Relaxed structures from a DFT study of gaseous SiCl; name: chlorosilylidyne radical

They can include metastable forms and fragments. An ion may have rearranged or come apart. Learned potentials proposed many of the starting structures.

The neutral form of SiCl (1 Cl and 1 Si atoms, doublet), relaxed in ωB97X-D3(BJ):
2
pbc="F F F"
Si 0.139 -0.481 -0.902
Cl -0.139 0.481 0.902

The cation of SiCl (1 Cl and 1 Si atoms, charge +1, singlet), relaxed in ωB97X-D3(BJ):
2
pbc="F F F"
Si 0.126 -0.437 -0.861
Cl -0.126 0.437 0.861

The anion of SiCl (1 Cl and 1 Si atoms, charge -1, triplet), relaxed in ωB97X-D3(BJ):
2
pbc="F F F"
Si 0.144 -0.533 -0.969
Cl -0.144 0.533 0.969
